Relaxed surfaces of KCu4As2 (R-3m)

Miller indices refer to the conventional cell with roughly a = 4.1 Å, c = 25.9 Å. A slab's termination, or an adsorbate's site, needn't be the most stable one. Unless it was free, the lattice is the bulk crystal's, which may come from another functional.

A (0001) slab (2 As, 4 Cu and 1 K atoms), relaxed in RPBE with the first 4 atoms held:
7
Lattice="4.1864 0 0 -2.0932 3.6255 0 0 0 21.976" pbc="T T F"
As 0 0 6.533
Cu 0 2.417 7.126
Cu 2.093 1.209 7.885
Cu 0 0 9.042
Cu 0 2.417 9.893
As 2.093 1.209 10.487
K 0 0 12.721

A (0001) slab with Cl added as an adsorbate (6 As, 1 Cl, 12 Cu and 3 K atoms), relaxed in RPBE with the first 12 atoms held:
22
Lattice="0 7.251 0 -6.2796 3.6255 0 0 0 21.976" pbc="T T F"
As 0 0 6.533
As -2.093 3.626 6.533
As -4.186 7.251 6.533
Cu -4.186 2.417 7.126
Cu 0 2.417 7.126
Cu -2.093 6.043 7.126
Cu -2.093 1.209 7.885
Cu -4.186 4.834 7.885
Cu 0 4.834 7.885
Cu 0 0 9.042
Cu -2.093 3.626 9.042
Cu -4.186 7.251 9.042
Cu -4.186 2.417 9.876
Cu 0 2.417 9.91
Cu -2.093 6.043 9.91
As -2.084 1.203 10.481
As -4.186 4.844 10.481
As -0.009 4.829 10.481
K -6.214 3.588 12.799
K -2.158 3.588 12.799
K -4.186 7.326 12.799
Cl -4.186 2.417 14.722

A (0001) slab with Cl added as an adsorbate (6 As, 1 Cl, 12 Cu and 3 K atoms), relaxed in RPBE with the first 12 atoms held:
22
Lattice="0 7.251 0 -6.2796 3.6255 0 0 0 21.976" pbc="T T F"
As 0 0 6.533
As -2.093 3.626 6.533
As -4.186 7.251 6.533
Cu -4.186 2.417 7.126
Cu 0 2.417 7.126
Cu -2.093 6.043 7.126
Cu -2.093 1.209 7.885
Cu -4.186 4.834 7.885
Cu 0 4.834 7.885
Cu 0 0 9.042
Cu -2.093 3.626 9.042
Cu -4.186 7.251 9.042
Cu -4.199 2.424 9.906
Cu -6.267 6.05 9.906
Cu -2.093 6.028 9.906
As -2.093 1.209 10.427
As -4.186 4.834 10.515
As 0 4.834 10.515
K -0.076 0.044 12.805
K -2.093 3.537 12.805
K -4.11 7.295 12.805
Cl -2.093 1.209 14.751
